Relaxed surfaces of CsPrMgTe3 (Cmcm)

Miller indices refer to the conventional cell with roughly a = 4.6 Å, b = 16.9 Å, c = 12.1 Å. A slab's termination, or an adsorbate's site, needn't be the most stable one. Unless it was free, the lattice is the bulk crystal's, which may come from another functional.

A (010) slab (4 Cs, 4 Mg, 4 Pr and 12 Te atoms), relaxed in r2SCAN+rVV10:
24
Lattice="4.6224 0 0 0 12.1969 0 0 0 33.273" pbc="T T F"
Cs 0 9.148 8.549
Te 2.311 6.838 10.375
Te 2.311 11.457 10.375
Te 0 3.049 11.391
Mg 2.311 9.148 11.914
Pr 0 0.051 12.482
Pr 0 6.048 12.482
Mg 2.311 3.049 13.037
Te 0 9.148 13.518
Te 2.311 0.714 14.573
Te 2.311 5.385 14.573
Cs 2.311 9.148 16.559
Cs 0 3.049 16.714
Te 0 6.812 18.701
Te 0 11.483 18.701
Te 2.311 3.049 19.755
Mg 0 9.148 20.236
Pr 2.311 6.149 20.791
Pr 2.311 12.146 20.791
Mg 0 3.049 21.359
Te 2.311 9.148 21.882
Te 0 0.74 22.898
Te 0 5.359 22.898
Cs 2.311 3.049 24.724

A (010) slab (4 Cs, 4 Mg, 4 Pr and 12 Te atoms), relaxed in r2SCAN+rVV10:
24
Lattice="4.6224 0 0 0 12.1969 0 0 0 32.8187" pbc="T T F"
Cs 0 3.049 8.643
Te 0 6.63 10.141
Te 0 11.665 10.141
Mg 0 9.148 11.282
Te 2.311 3.049 11.4
Pr 2.311 6.111 12.306
Pr 2.311 12.184 12.306
Mg 0 3.049 13.077
Te 2.311 9.148 13.073
Te 0 0.682 14.459
Te 0 5.417 14.459
Cs 0 9.148 16.171
Cs 2.311 3.049 16.648
Te 2.311 6.78 18.36
Te 2.311 11.515 18.36
Te 0 3.049 19.746
Mg 2.311 9.148 19.741
Pr 0 0.013 20.512
Pr 0 6.086 20.512
Te 0 9.148 21.418
Mg 2.311 3.049 21.536
Te 2.311 0.532 22.677
Te 2.311 5.567 22.677
Cs 2.311 9.148 24.175

A (130) slab (6 Cs, 6 Mg, 6 Pr and 18 Te atoms), relaxed in r2SCAN+rVV10 with the first 12 atoms held:
36
Lattice="10.8403 0 0 0 12.1969 0 0 0 26.1885" pbc="T T F"
Mg 3.96 9.148 11.743
Cs 8.217 9.148 12.279
Te 1.2 9.148 12.453
Te 5.079 6.796 12.674
Te 5.079 11.499 12.674
Pr 1.971 0 13.094
Pr 1.971 6.098 13.094
Te 9.702 0.698 13.514
Te 9.702 5.401 13.514
Te 2.741 3.049 13.735
Cs 6.564 3.049 13.91
Mg 10.821 3.049 14.445
Mg 6.843 9.148 8.504
Cs 0.253 9.148 8.736
Te 7.932 6.752 8.897
Te 4.091 9.148 8.881
Te 7.932 11.543 8.897
Pr 5.002 0.014 9.721
Pr 5.002 6.085 9.721
Te 1.859 0.647 9.959
Cs 9.492 3.049 9.96
Te 1.859 5.451 9.959
Te 5.63 3.049 10.058
Mg 2.932 3.049 10.826
Mg 1.009 9.148 15.363
Te 9.151 9.148 16.131
Te 2.083 6.746 16.229
Cs 5.29 9.148 16.228
Te 2.083 11.55 16.229
Pr 9.78 6.112 16.467
Pr 9.78 12.183 16.467
Te 6.849 0.654 17.291
Te 10.69 3.049 17.307
Te 6.849 5.445 17.291
Cs 3.688 3.049 17.452
Mg 7.939 3.049 17.684

A (001) slab (4 Cs, 4 Mg, 4 Pr and 12 Te atoms), relaxed in r2SCAN+rVV10:
24
Lattice="4.6224 0 0 0 16.6658 0 0 0 28.5769" pbc="T T F"
Te 2.311 9.187 8.116
Mg 0 7.791 8.521
Cs 0 12.304 8.828
Te 2.311 14.896 10.145
Te 0 6.148 10.646
Pr 0 0.014 11.217
Pr 2.311 8.241 11.32
Te 2.311 2.167 11.885
Te 0 10.382 12.031
Mg 2.311 0.643 14.169
Cs 0 4.253 14.249
Te 0 15.631 14.173
Cs 2.311 12.586 14.328
Te 2.311 7.298 14.404
Mg 0 8.976 14.408
Te 2.311 2.049 16.546
Te 0 10.5 16.692
Pr 0 16.574 17.257
Pr 2.311 8.347 17.36
Te 2.311 14.481 17.931
Te 0 6.563 18.431
Cs 2.311 3.971 19.749
Mg 2.311 16.124 20.056
Te 0 0.854 20.461

A (010) slab (6 Cs, 6 Mg, 6 Pr and 18 Te atoms), relaxed in r2SCAN+rVV10 with the first 14 atoms held:
36
Lattice="4.6224 0 0 0 12.1969 0 0 0 41.6059" pbc="T T F"
Cs 2.311 9.148 16.523
Cs 0 3.049 16.75
Te 0 6.796 18.682
Te 0 11.499 18.682
Te 2.311 3.049 19.801
Mg 0 9.148 20.138
Pr 2.311 0 20.803
Pr 2.311 6.098 20.803
Mg 0 3.049 21.468
Te 2.311 9.148 21.805
Te 0 0.698 22.924
Te 0 5.401 22.924
Cs 0 9.148 24.856
Cs 2.311 3.049 25.083
Cs 0 9.148 8.556
Te 2.311 6.835 10.379
Te 2.311 11.46 10.379
Te 0 3.049 11.397
Mg 2.311 9.148 11.909
Pr 0 0.053 12.488
Pr 0 6.045 12.488
Mg 2.311 3.049 13.046
Te 0 9.148 13.511
Te 2.311 0.715 14.581
Te 2.311 5.383 14.581
Te 2.311 6.814 27.025
Te 2.311 11.482 27.025
Te 0 3.049 28.095
Mg 2.311 9.148 28.56
Pr 0 6.152 29.118
Pr 0 12.144 29.118
Mg 2.311 3.049 29.697
Te 0 9.148 30.209
Te 2.311 0.737 31.227
Te 2.311 5.362 31.227
Cs 0 3.049 33.05
